Relaxed structures: F-43m ZnSe(110) on P41212 SiO2(100)

3 cells of ZnSe(110) on 2 of SiO2(100), with [1-1-2] along [001]; the film is strained by +1.3% and −0.8% in the plane and +0.0% along its normal. The learned potential PET-MAD placed the film on the substrate, for up to three pairs of terminations. DFT then relaxed up to 6 Å on each side of the interface, with the rest of the substrate held and the rest of the film rigid, and the same atoms of each slab alone.

The strained slab of F-43m ZnSe(110) alone (30 Se and 30 Zn atoms), relaxed in r2SCAN+rVV10:
60
Lattice="0 6.8552 0 -9.9073 0 0 0 0 32" pbc="T T F"
Se -2.024 0.043 6.873
Se -5.327 2.33 6.874
Se -8.63 4.613 6.875
Zn -3.041 2.102 7.498
Zn -6.343 4.389 7.499
Zn -9.645 6.673 7.498
Zn -6.083 1.3 8.944
Zn -9.385 3.584 8.944
Zn -2.78 5.87 8.943
Se -8.549 1.286 9.037
Se -1.944 3.571 9.037
Se -5.247 5.857 9.039
Zn -9.399 0.144 11.037
Se -1.955 0.13 10.995
Se -5.258 2.416 10.996
Zn -2.794 2.429 11.037
Se -8.561 4.701 10.995
Zn -6.098 4.714 11.038
Se -8.546 1.287 13.007
Zn -6.085 1.295 13.006
Zn -9.388 3.58 13.006
Se -1.941 3.573 13.007
Se -5.243 5.858 13.007
Zn -2.783 5.865 13.006
Se -1.941 0.145 15.003
Zn -9.388 0.152 15.003
Se -5.243 2.43 15.003
Zn -2.783 2.438 15.003
Se -8.546 4.715 15.003
Zn -6.085 4.723 15.003
Se -8.546 1.287 17
Zn -6.085 1.295 16.999
Zn -9.388 3.58 16.999
Se -1.941 3.573 17
Se -5.243 5.858 17
Zn -2.783 5.865 16.999
Se -1.941 0.145 18.996
Zn -9.388 0.152 18.996
Se -5.243 2.43 18.996
Zn -2.783 2.438 18.996
Se -8.546 4.715 18.996
Zn -6.085 4.723 18.996
Se -8.558 1.275 21.008
Zn -6.096 1.288 20.965
Zn -9.399 3.573 20.965
Se -1.954 3.56 21.008
Se -5.256 5.845 21.008
Zn -2.794 5.858 20.965
Se -1.939 0.144 22.965
Se -5.242 2.43 22.965
Se -8.544 4.715 22.965
Zn -9.381 0.157 23.06
Zn -2.776 2.442 23.06
Zn -6.079 4.727 23.06
Zn -6.337 0.961 24.501
Zn -9.639 3.246 24.501
Zn -3.034 5.532 24.501
Se -8.623 1.187 25.127
Se -2.018 3.472 25.127
Se -5.321 5.757 25.127

The interface (64 O, 30 Se, 32 Si and 30 Zn atoms), relaxed in r2SCAN+rVV10:
156
Lattice="0 6.8552 0 -9.9073 0 0 0 0 53.76" pbc="T T F"
O -6.232 0.324 6.768
O -1.278 0.324 6.768
Si -5.951 0.175 8.245
Si -0.997 0.175 8.245
O -9.335 6.581 8.715
O -4.381 6.581 8.715
O -6.78 5.717 9.028
O -1.826 5.717 9.028
O -6.258 1.395 9.315
O -1.304 1.395 9.315
Si -8.303 5.606 9.32
Si -3.35 5.606 9.32
O -8.747 4.533 10.368
O -3.793 4.533 10.368
Si -6.527 1.703 10.854
Si -1.573 1.703 10.854
O -8.092 2.079 11.088
O -3.138 2.079 11.088
O -5.633 2.967 11.334
O -0.68 2.967 11.334
Si -9.031 3.332 11.445
Si -4.078 3.332 11.445
O -6.164 0.414 11.767
O -1.21 0.414 11.767
O -8.733 3.877 12.918
O -3.779 3.877 12.918
Si -5.918 0 13.314
Si -0.964 0 13.314
O -9.338 6.405 13.524
O -4.385 6.405 13.524
O -6.862 5.591 13.652
O -1.908 5.591 13.652
Si -8.395 5.141 13.862
Si -3.441 5.141 13.862
O -6.256 1.264 14.257
O -1.303 1.264 14.257
O -8.605 4.691 15.395
O -3.651 4.691 15.395
Si -6.466 1.714 15.791
Si -1.513 1.714 15.791
O -7.999 2.164 16.001
O -3.046 2.164 16.001
O -5.523 2.978 16.129
O -0.569 2.978 16.129
Si -8.943 3.428 16.339
Si -3.989 3.428 16.339
O -6.128 0.45 16.734
O -1.174 0.45 16.734
O -8.733 3.877 17.872
O -3.779 3.877 17.872
Si -5.918 0 18.267
Si -0.964 0 18.267
O -9.338 6.405 18.477
O -4.385 6.405 18.477
O -6.862 5.591 18.606
O -1.908 5.591 18.606
Si -8.395 5.141 18.816
Si -3.441 5.141 18.816
O -6.256 1.264 19.211
O -1.303 1.264 19.211
O -8.605 4.691 20.349
O -3.651 4.691 20.349
Si -6.466 1.714 20.744
Si -1.513 1.714 20.744
O -7.999 2.164 20.954
O -3.046 2.164 20.954
O -5.523 2.978 21.082
O -0.569 2.978 21.082
Si -8.943 3.428 21.292
Si -3.989 3.428 21.292
O -1.247 0.444 21.681
O -6.158 0.469 21.735
O -8.641 3.793 22.83
O -3.746 3.909 22.817
O -9.223 6.343 23.051
Si -5.869 6.77 23.213
Si -0.845 6.85 23.174
O -4.32 6.417 23.362
O -6.801 5.512 23.595
O -1.837 5.639 23.611
Si -8.389 5.135 23.688
Si -3.374 5.162 23.782
O -0.827 1.252 24.171
O -6.202 1.117 24.287
O -8.852 4.897 25.195
O -2.802 2.373 25.298
O -3.733 4.764 25.302
Si -6.431 2.161 25.418
Si -1.355 1.709 25.65
O -7.883 2.589 25.694
O -5.252 2.847 26.143
O -0.427 2.911 26.237
Si -3.659 3.402 26.192
Si -8.947 3.741 26.343
Se -1.727 6.768 26.905
O -3.241 3.447 27.706
O -8.514 4.309 27.727
Se -5.299 5.971 28.644
Se -8.313 1.166 28.744
Zn -0.668 0.644 28.819
Zn -7.714 5.652 28.816
Zn -4.485 3.816 29.049
Zn -4.468 0.018 30.682
Se -1.919 0.066 30.838
Zn -7.672 2.205 30.786
Se -5.165 2.378 30.833
Se -8.434 4.548 30.934
Zn -0.821 4.87 31.336
Zn -0.998 1.154 32.85
Se -5.149 5.808 32.821
Se -8.463 1.16 32.867
Se -1.919 3.429 32.883
Zn -4.402 3.495 32.853
Zn -7.592 5.732 32.873
Zn -4.336 0.034 34.854
Se -1.875 0.041 34.855
Zn -7.638 2.319 34.854
Se -5.178 2.326 34.855
Se -8.48 4.611 34.855
Zn -1.033 4.604 34.854
Se -8.48 1.184 36.851
Zn -1.033 1.176 36.851
Zn -4.336 3.461 36.851
Se -1.875 3.469 36.851
Zn -7.638 5.746 36.851
Se -5.178 5.754 36.851
Zn -4.336 0.034 38.847
Se -1.875 0.041 38.848
Zn -7.638 2.319 38.847
Se -5.178 2.326 38.848
Se -8.48 4.611 38.848
Zn -1.033 4.604 38.847
Se -8.48 1.184 40.844
Zn -1.033 1.176 40.844
Zn -4.336 3.461 40.844
Se -1.875 3.469 40.844
Zn -7.638 5.746 40.844
Se -5.178 5.754 40.844
Zn -4.324 0.041 42.813
Zn -7.627 2.326 42.813
Zn -1.022 4.611 42.813
Se -1.862 0.054 42.855
Se -5.165 2.339 42.855
Se -8.467 4.624 42.855
Se -8.482 1.184 44.813
Se -1.877 3.469 44.813
Se -5.179 5.754 44.813
Zn -1.04 1.171 44.907
Zn -4.342 3.457 44.907
Zn -7.644 5.742 44.907
Zn -4.084 0.367 46.349
Zn -7.387 2.652 46.349
Zn -0.782 4.938 46.349
Se -1.798 0.141 46.975
Se -5.1 2.426 46.975
Se -8.402 4.712 46.975
